Relaxed structures from a DFT study of the fcc Rh(111) / one sheet of h-BN / fcc Rh(111) junction

They can include metastable forms and reference structures, such as a clean host or a free molecule. Learned potentials proposed many of the starting structures, and made any amorphous part.

One of the parted halves (B16N16Rh65, net moment 12.9 μB), relaxed in r2SCAN+rVV10 with the first 26 atoms held:
97
Lattice="9.8304 0 0 -4.9152 8.5134 0 0 0 36" pbc="T T F"
Rh 5.671 0.218 6.5
Rh 3.025 0.873 6.5
Rh 0.378 1.528 6.5
Rh 7.562 2.183 6.5
Rh 4.915 2.838 6.5
Rh 2.269 3.493 6.5
Rh -0.378 4.148 6.5
Rh 6.806 4.802 6.5
Rh 4.159 5.457 6.5
Rh 1.512 6.112 6.5
Rh -1.134 6.767 6.5
Rh -3.781 7.422 6.5
Rh 3.403 8.077 6.5
Rh 1.512 0.437 8.666
Rh 8.696 1.091 8.666
Rh 6.049 1.746 8.666
Rh 3.403 2.401 8.666
Rh 0.756 3.056 8.666
Rh -1.89 3.711 8.666
Rh 5.293 4.366 8.666
Rh 2.647 5.021 8.666
Rh 0 5.676 8.666
Rh -2.647 6.33 8.666
Rh 4.537 6.985 8.666
Rh 1.89 7.64 8.666
Rh -0.756 8.295 8.666
Rh 7.181 0.656 10.818
Rh 4.538 1.312 10.83
Rh 1.896 1.96 10.826
Rh -0.754 2.621 10.819
Rh 6.428 3.282 10.826
Rh 3.78 3.93 10.839
Rh 1.134 4.583 10.83
Rh -1.508 5.241 10.828
Rh 5.67 5.894 10.83
Rh 3.018 6.546 10.826
Rh 0.373 7.206 10.826
Rh -2.268 7.854 10.827
Rh 4.915 8.51 10.818
Rh 5.678 0.235 12.974
Rh 3.038 0.898 12.994
Rh 0.386 1.525 12.961
Rh 7.562 2.193 12.96
Rh 4.917 2.863 13.016
Rh 2.287 3.481 13.017
Rh -0.367 4.133 12.977
Rh 6.779 4.803 12.994
Rh 4.136 5.45 13.015
Rh 1.525 6.092 12.994
Rh -1.134 6.768 12.973
Rh -3.798 7.422 12.974
Rh 3.395 8.075 12.96
Rh 1.516 0.425 15.085
Rh 8.694 1.095 15.074
Rh 6.094 1.742 15.104
Rh 0.725 3.021 15.112
Rh -1.883 3.722 15.085
Rh -0.031 5.678 15.087
Rh -2.633 6.359 15.086
Rh 4.522 7.034 15.104
Rh 1.878 7.649 15.085
Rh -0.74 8.274 15.086
Rh 3.447 2.359 15.214
Rh 5.312 4.433 15.214
Rh 2.583 5.013 15.214
B 3.77 3.95 17.352
N 3.756 2.497 17.531
N 2.517 4.687 17.528
N 5.031 4.664 17.544
B 2.52 1.802 17.814
B 4.997 1.798 17.839
B 6.248 3.944 17.849
B 1.286 3.962 17.812
B 2.531 6.102 17.837
B 5.015 6.09 17.839
N 1.295 2.537 17.919
N 6.222 2.519 17.968
N 3.778 6.792 17.959
N 2.535 0.414 18.155
N 4.987 0.409 18.166
B 0.078 1.826 18.195
B 7.448 1.819 18.222
B -1.148 3.95 18.218
N -2.387 4.652 18.179
N 0.09 4.663 18.151
B -2.375 6.075 18.229
B 0.082 6.083 18.222
N -3.609 6.777 18.166
N 1.32 6.783 18.17
B -3.608 8.206 18.211
B -1.154 8.206 18.221
B 1.309 8.208 18.226
B 3.77 8.204 18.216
N 0.083 0.405 18.294
N 7.453 0.399 18.315
N -1.152 2.533 18.302
N -1.149 6.788 18.374

One of the parted halves (Rh65), relaxed in r2SCAN+rVV10 with the first 26 atoms held:
65
Lattice="9.8304 0 0 -4.9152 8.5134 0 0 0 36" pbc="T T F"
Rh 2.928 0.519 26.912
Rh 0.281 1.174 26.912
Rh 7.465 1.829 26.912
Rh 4.818 2.483 26.912
Rh 2.171 3.138 26.912
Rh -0.475 3.793 26.912
Rh 6.709 4.448 26.912
Rh 4.062 5.103 26.912
Rh 1.415 5.758 26.912
Rh -1.231 6.413 26.912
Rh -3.878 7.068 26.912
Rh 3.306 7.722 26.912
Rh 0.659 8.377 26.912
Rh 1.415 0.082 29.079
Rh 8.599 0.737 29.079
Rh 5.952 1.392 29.079
Rh 3.306 2.047 29.079
Rh 0.659 2.702 29.079
Rh 7.843 3.357 29.079
Rh 5.196 4.012 29.079
Rh 2.55 4.666 29.079
Rh -0.097 5.321 29.079
Rh -2.744 5.976 29.079
Rh 4.44 6.631 29.079
Rh 1.793 7.286 29.079
Rh -0.853 7.941 29.079
Rh 2.929 0.515 20.47
Rh 0.28 1.171 20.471
Rh 7.465 1.825 20.47
Rh 4.818 2.48 20.47
Rh 2.17 3.134 20.47
Rh -0.474 3.79 20.47
Rh 6.707 4.444 20.47
Rh 4.064 5.099 20.47
Rh 1.414 5.753 20.471
Rh -1.23 6.41 20.47
Rh -3.878 7.063 20.47
Rh 3.307 7.72 20.471
Rh 0.659 8.374 20.47
Rh 1.416 0.081 22.59
Rh 8.599 0.735 22.592
Rh 5.952 1.39 22.591
Rh 3.305 2.045 22.591
Rh 0.659 2.7 22.591
Rh 7.843 3.354 22.591
Rh 5.196 4.01 22.591
Rh 2.549 4.664 22.592
Rh -0.097 5.32 22.591
Rh -2.745 5.975 22.591
Rh 4.44 6.629 22.591
Rh 1.794 7.284 22.591
Rh -0.854 7.939 22.592
Rh 7.087 0.3 24.755
Rh 4.44 0.954 24.755
Rh 1.793 1.61 24.755
Rh -0.853 2.264 24.755
Rh 6.331 2.92 24.755
Rh 3.684 3.574 24.755
Rh 1.037 4.229 24.755
Rh -1.609 4.884 24.754
Rh 5.574 5.539 24.755
Rh 2.928 6.193 24.755
Rh 0.281 6.849 24.755
Rh -2.365 7.503 24.755
Rh 4.818 8.158 24.755

One of the parted halves (Rh65, net moment 15.1 μB), relaxed in r2SCAN+rVV10 with the first 26 atoms held:
65
Lattice="9.8304 0 0 -4.9152 8.5134 0 0 0 36" pbc="T T F"
Rh 2.928 0.519 26.912
Rh 0.281 1.174 26.912
Rh 7.465 1.829 26.912
Rh 4.818 2.483 26.912
Rh 2.171 3.138 26.912
Rh -0.475 3.793 26.912
Rh 6.709 4.448 26.912
Rh 4.062 5.103 26.912
Rh 1.415 5.758 26.912
Rh -1.231 6.413 26.912
Rh -3.878 7.068 26.912
Rh 3.306 7.722 26.912
Rh 0.659 8.377 26.912
Rh 1.415 0.082 29.079
Rh 8.599 0.737 29.079
Rh 5.952 1.392 29.079
Rh 3.306 2.047 29.079
Rh 0.659 2.702 29.079
Rh 7.843 3.357 29.079
Rh 5.196 4.012 29.079
Rh 2.55 4.666 29.079
Rh -0.097 5.321 29.079
Rh -2.744 5.976 29.079
Rh 4.44 6.631 29.079
Rh 1.793 7.286 29.079
Rh -0.853 7.941 29.079
Rh 2.927 0.515 20.468
Rh 0.281 1.17 20.468
Rh 7.465 1.825 20.468
Rh 4.818 2.48 20.468
Rh 2.171 3.134 20.468
Rh -0.476 3.79 20.468
Rh 6.708 4.445 20.468
Rh 4.062 5.1 20.468
Rh 1.415 5.754 20.467
Rh -1.232 6.409 20.468
Rh -3.878 7.064 20.468
Rh 3.306 7.719 20.468
Rh 0.659 8.374 20.467
Rh 1.415 0.081 22.592
Rh 8.598 0.736 22.592
Rh 5.952 1.391 22.592
Rh 3.305 2.045 22.592
Rh 0.658 2.701 22.592
Rh 7.843 3.355 22.592
Rh 5.196 4.01 22.592
Rh 2.549 4.665 22.592
Rh -0.098 5.32 22.592
Rh -2.744 5.975 22.592
Rh 4.439 6.63 22.592
Rh 1.793 7.285 22.592
Rh -0.854 7.939 22.592
Rh 7.086 0.3 24.754
Rh 4.44 0.955 24.754
Rh 1.793 1.61 24.754
Rh -0.853 2.265 24.754
Rh 6.33 2.92 24.754
Rh 3.684 3.574 24.754
Rh 1.037 4.23 24.754
Rh -1.61 4.884 24.754
Rh 5.574 5.539 24.754
Rh 2.927 6.194 24.754
Rh 0.281 6.848 24.754
Rh -2.366 7.504 24.754
Rh 4.818 8.159 24.754
